Relaxed structures: Fm-3m SrCl2(111) on R-3m CdCl2(0001)

4 cells of SrCl2(111) on 7 of CdCl2(0001), with [1-10] along [41-50]; the film is strained by +3.2% and +3.2% in the plane and −3.5% along its normal. The learned potential PET-MAD placed the film on the substrate, for up to three pairs of terminations. DFT then relaxed up to 6 Å on each side of the interface, with the rest of the substrate held and the rest of the film rigid, and the same atoms of each slab alone.

The interface (28 Cd, 96 Cl and 20 Sr atoms), relaxed in r2SCAN+rVV10:
144
Lattice="-1.9201 9.977 0 -7.6803 -6.6513 0 0 0 53.76" pbc="T T F"
Cl -7.683 -2.219 6.54
Cl -3.843 -2.219 6.54
Cl -5.763 1.107 6.54
Cl -1.923 1.107 6.54
Cl -7.683 4.432 6.54
Cl -3.843 4.432 6.54
Cl -1.923 7.758 6.54
Cd -5.762 -3.326 7.983
Cd -7.682 -0.001 7.983
Cd -3.842 -0.001 7.983
Cd -0.002 -0.001 7.983
Cd -5.762 3.325 7.983
Cd -1.922 3.325 7.983
Cd -3.842 6.65 7.983
Cl -7.683 -4.435 9.419
Cl -5.763 -1.109 9.419
Cl -1.923 -1.109 9.419
Cl -7.683 2.217 9.419
Cl -3.843 2.217 9.419
Cl -5.763 5.542 9.419
Cl -1.923 5.542 9.419
Cl -5.76 -3.326 12.381
Cl -7.68 0 12.381
Cl -3.84 0 12.381
Cl 0 0 12.381
Cl -5.76 3.326 12.381
Cl -1.92 3.326 12.381
Cl -3.84 6.651 12.381
Cd -7.68 -4.434 13.82
Cd -5.76 -1.109 13.82
Cd -1.92 -1.109 13.82
Cd -7.68 2.217 13.82
Cd -3.84 2.217 13.82
Cd -5.76 5.543 13.82
Cd -1.92 5.543 13.82
Cl -7.68 -2.217 15.26
Cl -3.84 -2.217 15.26
Cl -5.76 1.109 15.26
Cl -1.92 1.109 15.26
Cl -7.68 4.434 15.26
Cl -3.84 4.434 15.26
Cl -1.92 7.76 15.26
Cl -7.68 -4.434 18.173
Cl -5.76 -1.109 18.173
Cl -1.92 -1.109 18.173
Cl -7.68 2.217 18.173
Cl -3.84 2.217 18.173
Cl -5.76 5.543 18.173
Cl -1.92 5.543 18.173
Cd -7.68 -2.217 19.612
Cd -3.84 -2.217 19.612
Cd -5.76 1.109 19.612
Cd -1.92 1.109 19.612
Cd -7.68 4.434 19.612
Cd -3.84 4.434 19.612
Cd -1.92 7.76 19.612
Cl -5.76 -3.326 21.052
Cl -7.68 0 21.052
Cl -3.84 0 21.052
Cl 0 0 21.052
Cl -5.76 3.326 21.052
Cl -1.92 3.326 21.052
Cl -3.84 6.651 21.052
Cl -7.628 -2.235 23.934
Cl -3.865 -2.223 23.998
Cl -1.894 1.075 23.986
Cl -5.746 1.161 24.003
Cl -3.901 4.41 23.969
Cl -1.931 7.817 23.962
Cl -7.667 4.428 24.087
Cd -7.687 0.008 25.325
Cd -1.911 3.329 25.31
Cd -3.838 0.004 25.421
Cd -3.84 6.646 25.362
Cd -5.742 -3.31 25.493
Cd -0.013 0.013 25.512
Cd -5.759 3.311 25.553
Cl -1.912 5.527 26.712
Cl -5.794 -1.042 26.837
Cl -7.682 -4.358 26.869
Cl -1.952 -1.15 26.866
Cl -7.741 2.174 26.905
Cl -3.761 2.208 26.857
Cl -5.708 5.534 26.916
Cl -4.803 -2.585 29.834
Cl -0.956 0.739 29.83
Cl -5.755 2.445 29.83
Cl -1.917 5.76 29.988
Sr -7.674 -3.132 30.827
Sr -3.834 0.203 30.823
Sr -8.63 1.877 30.821
Sr -4.811 5.198 30.822
Cl -6.686 -0.342 31.704
Cl -2.878 2.95 31.706
Cl -7.685 4.639 31.712
Cl -3.861 7.983 31.714
Cl -7.677 -3.116 33.732
Cl -3.838 0.208 33.745
Cl -8.638 1.865 33.729
Cl -4.797 5.191 33.73
Sr -6.717 -0.348 34.652
Sr -2.877 2.977 34.652
Sr -7.677 4.64 34.652
Sr -3.837 7.966 34.652
Cl -4.798 -2.566 35.577
Cl -0.957 0.759 35.577
Cl -5.758 2.422 35.577
Cl -1.917 5.748 35.577
Cl -6.718 -0.349 37.607
Cl -2.878 2.977 37.607
Cl -7.678 4.639 37.607
Cl -3.838 7.965 37.607
Sr -4.797 -2.566 38.532
Sr -0.957 0.76 38.532
Sr -5.757 2.423 38.532
Sr -1.917 5.749 38.532
Cl -7.678 -3.121 39.457
Cl -3.837 0.205 39.457
Cl -8.638 1.868 39.457
Cl -4.798 5.194 39.457
Cl -4.798 -2.566 41.487
Cl -0.958 0.76 41.487
Cl -5.758 2.422 41.487
Cl -1.918 5.748 41.487
Sr -7.677 -3.12 42.412
Sr -3.837 0.206 42.412
Sr -8.637 1.869 42.412
Sr -4.797 5.194 42.412
Cl -6.718 -0.349 43.327
Cl -2.878 2.976 43.327
Cl -7.678 4.639 43.327
Cl -3.838 7.965 43.327
Cl -7.686 -3.124 45.349
Cl -3.845 0.202 45.349
Cl -8.646 1.865 45.349
Cl -4.805 5.19 45.349
Sr -6.726 -0.355 46.259
Sr -2.886 2.971 46.259
Sr -7.687 4.633 46.259
Sr -3.846 7.959 46.259
Cl -4.801 -2.566 47.263
Cl -0.96 0.76 47.263
Cl -5.761 2.423 47.263
Cl -1.921 5.748 47.263

The strained slab of Fm-3m SrCl2(111) alone (40 Cl and 20 Sr atoms), relaxed in r2SCAN+rVV10:
60
Lattice="-1.9201 9.977 0 -7.6803 -6.6513 0 0 0 30.72" pbc="T T F"
Cl -4.796 -2.566 6.629
Cl -0.956 0.76 6.629
Cl -5.756 2.423 6.629
Cl -1.916 5.748 6.629
Sr -7.677 -3.119 7.635
Sr -3.837 0.207 7.635
Sr -8.637 1.87 7.635
Sr -4.797 5.195 7.635
Cl -6.718 -0.348 8.542
Cl -2.878 2.978 8.542
Cl -7.678 4.64 8.542
Cl -3.838 7.966 8.542
Cl -7.678 -3.119 10.566
Cl -3.838 0.207 10.566
Cl -8.638 1.87 10.566
Cl -4.798 5.195 10.566
Sr -6.717 -0.347 11.481
Sr -2.877 2.979 11.481
Sr -7.677 4.642 11.481
Sr -3.837 7.967 11.481
Cl -4.797 -2.565 12.406
Cl -0.957 0.761 12.406
Cl -5.757 2.424 12.406
Cl -1.917 5.75 12.406
Cl -6.718 -0.347 14.436
Cl -2.878 2.978 14.436
Cl -7.678 4.641 14.436
Cl -3.838 7.967 14.436
Sr -4.797 -2.564 15.361
Sr -0.957 0.762 15.361
Sr -5.757 2.425 15.361
Sr -1.917 5.75 15.361
Cl -7.678 -3.119 16.285
Cl -3.837 0.207 16.285
Cl -8.638 1.87 16.285
Cl -4.797 5.195 16.285
Cl -4.798 -2.564 18.315
Cl -0.957 0.761 18.315
Cl -5.758 2.424 18.315
Cl -1.917 5.75 18.315
Sr -7.677 -3.118 19.24
Sr -3.837 0.208 19.24
Sr -8.637 1.87 19.24
Sr -4.797 5.196 19.24
Cl -6.718 -0.348 20.156
Cl -2.878 2.978 20.156
Cl -7.678 4.641 20.156
Cl -3.838 7.967 20.156
Cl -7.685 -3.122 22.178
Cl -3.845 0.204 22.178
Cl -8.645 1.866 22.178
Cl -4.805 5.192 22.178
Sr -6.726 -0.353 23.088
Sr -2.886 2.972 23.088
Sr -7.686 4.635 23.088
Sr -3.846 7.961 23.088
Cl -4.801 -2.564 24.091
Cl -0.96 0.762 24.091
Cl -5.761 2.425 24.091
Cl -1.92 5.75 24.091
